Relaxed structures: Fm-3m HfN(100) on Im-3m Na(100)

9 cells of HfN(100) on 5 of Na(100), with [01-1] along [02-1]; the film is strained by −2.3% and −2.3% in the plane and +0.9% along its normal. The learned potential PET-MAD placed the film on the substrate, for up to three pairs of terminations. DFT then relaxed up to 6 Å on each side of the interface, with the rest of the substrate held and the rest of the film rigid, and the same atoms of each slab alone.

The interface (54 Hf, 54 N and 30 Na atoms), relaxed in r2SCAN+rVV10:
138
Lattice="4.1834 8.3667 0 -8.3667 4.1834 0 0 0 38.4" pbc="T T F"
Na -2.087 2.096 6.933
Na -6.27 6.28 6.933
Na -2.087 6.28 6.933
Na 2.096 6.28 6.933
Na -2.087 10.463 6.933
Na 0.001 0.002 9.088
Na -4.182 4.185 9.088
Na 0.001 4.185 9.088
Na -4.182 8.369 9.088
Na 0.001 8.368 9.088
Na -2.09 2.092 11.157
Na -6.273 6.276 11.157
Na -2.09 6.276 11.157
Na 2.094 6.276 11.157
Na -2.09 10.459 11.157
Na 0.019 4.096 13.112
Na -8.158 4.218 13.072
Na -4.139 8.164 13.31
Na -0.146 8.62 13.278
Na -4.218 4.188 13.442
Na 2.095 6.356 14.605
Na -1.588 2.001 15.302
Na -1.788 6.27 15.558
Na -2.634 10.642 15.928
Na -6.548 5.584 16.493
Na -3.318 3.795 17.245
Na 0.805 4.786 17.212
Na -4.303 7.913 17.189
Na -0.283 8.884 17.188
Na 2.794 7.754 17.337
Hf -2.362 1.49 19.943
N -3.068 3.585 19.905
N 1.107 4.966 19.928
Hf -6.553 7.059 19.947
N -4.451 7.765 19.923
N 2.528 7.763 19.923
N -0.278 9.147 19.931
N -0.275 2.184 19.99
Hf -5.171 2.878 19.952
Hf -7.927 4.282 19.979
Hf -0.983 4.274 19.983
N -5.856 4.972 19.972
Hf -3.763 5.681 19.971
N -1.667 6.368 20.002
Hf 0.419 7.053 19.965
Hf -2.362 8.458 19.969
Hf -5.148 9.851 19.964
N -3.064 10.553 19.995
N -2.365 1.486 22.089
N -5.155 2.88 22.092
N -7.942 4.274 22.107
N -0.975 4.274 22.108
N -3.76 5.669 22.1
N -6.548 7.063 22.092
N 0.426 7.062 22.105
N -2.366 8.458 22.106
N -5.154 9.853 22.102
Hf -0.273 2.183 22.29
Hf -3.066 3.574 22.277
Hf -5.852 4.974 22.292
Hf 1.119 4.969 22.274
Hf -1.666 6.369 22.289
Hf -4.458 7.762 22.28
Hf 2.515 7.764 22.268
Hf -0.272 9.153 22.271
Hf -3.061 10.548 22.29
Hf -2.364 1.486 24.422
Hf -5.154 2.88 24.427
Hf -7.941 4.276 24.431
Hf -0.97 4.272 24.429
Hf -3.761 5.668 24.428
Hf -6.548 7.061 24.432
Hf 0.424 7.063 24.425
Hf -2.364 8.457 24.431
Hf -5.153 9.85 24.423
N -0.275 2.182 24.579
N -3.062 3.576 24.573
N -5.85 4.97 24.58
N 1.123 4.973 24.572
N -1.667 6.364 24.577
N -4.456 7.761 24.576
N 2.515 7.759 24.57
N -0.271 9.154 24.572
N -3.062 10.549 24.578
N -2.364 1.484 26.765
Hf -0.272 2.182 26.765
N -5.153 2.879 26.765
Hf -3.061 3.576 26.765
N -7.942 4.273 26.765
N -0.97 4.273 26.765
Hf -5.85 4.971 26.765
Hf 1.122 4.971 26.765
N -3.758 5.668 26.765
Hf -1.667 6.365 26.765
N -6.547 7.062 26.765
N 0.425 7.062 26.765
Hf -4.456 7.76 26.765
Hf 2.517 7.76 26.765
N -2.364 8.457 26.765
Hf -0.272 9.154 26.765
N -5.153 9.851 26.765
Hf -3.061 10.548 26.765
Hf -2.364 1.483 29.035
N -0.271 2.18 29.044
Hf -5.153 2.878 29.035
N -3.06 3.575 29.044
Hf -7.942 4.272 29.035
Hf -0.97 4.272 29.035
N -5.849 4.969 29.044
N 1.123 4.969 29.044
Hf -3.759 5.667 29.035
N -1.666 6.364 29.044
Hf -6.548 7.061 29.035
Hf 0.424 7.061 29.035
N -4.455 7.758 29.044
N 2.518 7.758 29.044
Hf -2.364 8.456 29.035
N -0.271 9.153 29.044
Hf -5.153 9.85 29.035
N -3.06 10.547 29.044
Hf -0.27 2.182 31.209
Hf -3.059 3.576 31.209
Hf -5.848 4.971 31.209
Hf 1.124 4.971 31.209
Hf -1.665 6.365 31.209
Hf -4.454 7.759 31.209
Hf 2.519 7.759 31.209
Hf -0.27 9.154 31.209
Hf -3.059 10.548 31.209
N -2.362 1.484 31.436
N -5.151 2.878 31.436
N -7.94 4.272 31.436
N -0.967 4.272 31.436
N -3.756 5.667 31.436
N -6.545 7.061 31.436
N 0.427 7.061 31.436
N -2.362 8.456 31.436
N -5.151 9.85 31.436

The strained slab of Fm-3m HfN(100) alone (54 Hf and 54 N atoms), relaxed in r2SCAN+rVV10:
108
Lattice="4.1834 8.3667 0 -8.3667 4.1834 0 0 0 25.6" pbc="T T F"
N -0.262 2.172 7.048
N -3.051 3.566 7.048
N -5.84 4.961 7.048
N 1.133 4.961 7.048
N -1.656 6.355 7.048
N -4.445 7.75 7.048
N 2.527 7.75 7.048
N -0.262 9.144 7.048
N -3.051 10.539 7.048
Hf -2.354 1.475 7.256
Hf -5.143 2.869 7.256
Hf -7.931 4.263 7.256
Hf -0.959 4.264 7.256
Hf -3.748 5.658 7.256
Hf -6.537 7.053 7.256
Hf 0.435 7.053 7.256
Hf -2.354 8.447 7.256
Hf -5.143 9.841 7.256
N -2.353 1.475 9.362
N -5.142 2.869 9.362
N -7.931 4.264 9.362
N -0.959 4.264 9.362
N -3.748 5.658 9.362
N -6.537 7.053 9.362
N 0.436 7.053 9.362
N -2.354 8.447 9.362
N -5.142 9.842 9.362
Hf -0.262 2.172 9.46
Hf -3.051 3.567 9.46
Hf -5.84 4.961 9.46
Hf 1.133 4.961 9.46
Hf -1.656 6.355 9.46
Hf -4.445 7.75 9.46
Hf 2.527 7.75 9.46
Hf -0.262 9.144 9.46
Hf -3.051 10.539 9.46
Hf -2.353 1.475 11.597
Hf -5.142 2.869 11.597
Hf -7.931 4.264 11.597
Hf -0.959 4.264 11.597
Hf -3.748 5.659 11.597
Hf -6.537 7.053 11.597
Hf 0.436 7.053 11.597
Hf -2.353 8.447 11.597
Hf -5.142 9.842 11.597
N -0.262 2.172 11.737
N -3.05 3.567 11.737
N -5.839 4.961 11.737
N 1.133 4.961 11.737
N -1.656 6.356 11.737
N -4.445 7.75 11.737
N 2.527 7.75 11.737
N -0.262 9.145 11.737
N -3.05 10.539 11.737
N -2.353 1.475 13.933
Hf -0.261 2.172 13.933
N -5.142 2.87 13.933
Hf -3.05 3.567 13.933
N -7.931 4.264 13.933
N -0.959 4.264 13.933
Hf -5.839 4.961 13.933
Hf 1.133 4.961 13.933
N -3.747 5.659 13.933
Hf -1.656 6.356 13.933
N -6.536 7.053 13.933
N 0.436 7.053 13.933
Hf -4.445 7.75 13.933
Hf 2.528 7.75 13.933
N -2.353 8.447 13.933
Hf -0.261 9.145 13.933
N -5.142 9.842 13.933
Hf -3.05 10.539 13.933
Hf -2.353 1.474 16.203
N -0.26 2.171 16.212
Hf -5.142 2.869 16.203
N -3.049 3.566 16.212
Hf -7.931 4.263 16.203
Hf -0.959 4.263 16.203
N -5.838 4.96 16.212
N 1.134 4.96 16.212
Hf -3.748 5.658 16.203
N -1.655 6.354 16.212
Hf -6.537 7.052 16.203
Hf 0.436 7.052 16.203
N -4.444 7.749 16.212
N 2.529 7.749 16.212
Hf -2.353 8.446 16.203
N -0.26 9.143 16.212
Hf -5.142 9.841 16.203
N -3.049 10.538 16.212
Hf -0.259 2.172 18.377
Hf -3.048 3.567 18.377
Hf -5.837 4.961 18.377
Hf 1.135 4.961 18.377
Hf -1.654 6.356 18.377
Hf -4.443 7.75 18.377
Hf 2.53 7.75 18.377
Hf -0.259 9.145 18.377
Hf -3.048 10.539 18.377
N -2.351 1.474 18.604
N -5.14 2.869 18.604
N -7.929 4.263 18.604
N -0.956 4.263 18.604
N -3.745 5.658 18.604
N -6.534 7.052 18.604
N 0.438 7.052 18.604
N -2.351 8.447 18.604
N -5.14 9.841 18.604
